Relaxed structures: F-43m GaAs(110) on P63/mmc MoSe2(0001)

4 cells of GaAs(110) on 10 of MoSe2(0001), with [001] along [1-100]; the film is strained by +3.6% and +1.5% in the plane and −0.9% along its normal. The learned potential PET-MAD placed the film on the substrate, for up to three pairs of terminations. DFT then relaxed up to 6 Å on each side of the interface, with the rest of the substrate held and the rest of the film rigid, and the same atoms of each slab alone.

The strained slab of F-43m GaAs(110) alone (48 As and 48 Ga atoms), relaxed in r2SCAN+rVV10:
96
Lattice="0 5.733 0 -16.5498 0 0 0 0 35.84" pbc="T T F"
As -14.198 3.329 6.843
As -10.06 3.328 6.843
As -5.922 3.328 6.842
As -1.786 3.326 6.841
Ga -16.268 4.486 7.498
Ga -12.129 4.486 7.498
Ga -7.991 4.486 7.498
Ga -3.853 4.486 7.497
Ga -5.921 2.042 8.95
Ga -1.784 2.041 8.95
As -16.265 0.64 9.025
As -12.127 0.64 9.025
As -7.989 0.639 9.025
As -3.853 0.639 9.024
Ga -14.196 2.042 8.951
Ga -10.058 2.041 8.95
As -14.195 3.47 10.983
As -10.058 3.469 10.983
As -5.92 3.469 10.983
As -1.783 3.469 10.982
Ga -16.264 4.881 11.01
Ga -12.126 4.881 11.011
Ga -7.989 4.881 11.01
Ga -3.851 4.881 11.01
As -16.263 0.621 12.974
As -12.126 0.621 12.974
As -7.988 0.621 12.974
As -3.851 0.621 12.974
Ga -14.194 2.026 12.974
Ga -10.057 2.026 12.974
Ga -5.919 2.026 12.974
Ga -1.782 2.026 12.974
As -14.194 3.487 14.953
As -10.057 3.487 14.953
As -5.92 3.487 14.953
As -1.782 3.487 14.953
Ga -16.263 4.893 14.953
Ga -12.126 4.893 14.953
Ga -7.988 4.893 14.953
Ga -3.851 4.893 14.953
As -16.263 0.621 16.931
As -12.126 0.621 16.931
As -7.988 0.621 16.931
As -3.851 0.621 16.931
Ga -14.194 2.026 16.931
Ga -10.057 2.026 16.931
Ga -5.919 2.026 16.931
Ga -1.782 2.026 16.931
As -14.194 3.487 18.91
As -10.057 3.487 18.91
As -5.92 3.487 18.91
As -1.782 3.487 18.91
Ga -16.263 4.893 18.91
Ga -12.126 4.893 18.91
Ga -7.988 4.893 18.91
Ga -3.851 4.893 18.91
As -16.263 0.621 20.888
As -12.126 0.621 20.888
As -7.988 0.621 20.888
As -3.851 0.621 20.888
Ga -14.194 2.026 20.888
Ga -10.057 2.026 20.888
Ga -5.919 2.026 20.888
Ga -1.782 2.026 20.888
As -14.194 3.487 22.866
As -10.057 3.487 22.866
As -5.92 3.487 22.866
As -1.782 3.487 22.866
Ga -16.263 4.893 22.866
Ga -12.126 4.893 22.866
Ga -7.988 4.893 22.866
Ga -3.851 4.893 22.866
Ga -14.193 2.015 24.834
Ga -10.056 2.015 24.834
Ga -5.918 2.015 24.834
Ga -1.781 2.015 24.834
As -16.263 0.597 24.855
As -12.126 0.597 24.855
As -7.988 0.597 24.855
As -3.851 0.597 24.855
As -14.196 3.504 26.819
As -10.059 3.504 26.819
As -5.921 3.504 26.819
As -1.784 3.504 26.819
Ga -16.263 4.905 26.895
Ga -12.126 4.905 26.895
Ga -7.988 4.905 26.895
Ga -3.851 4.905 26.895
Ga -14.201 1.627 28.364
Ga -10.064 1.627 28.364
Ga -5.926 1.627 28.364
Ga -1.789 1.627 28.364
As -16.271 0.457 29.009
As -12.133 0.457 29.009
As -7.996 0.457 29.009
As -3.858 0.457 29.009
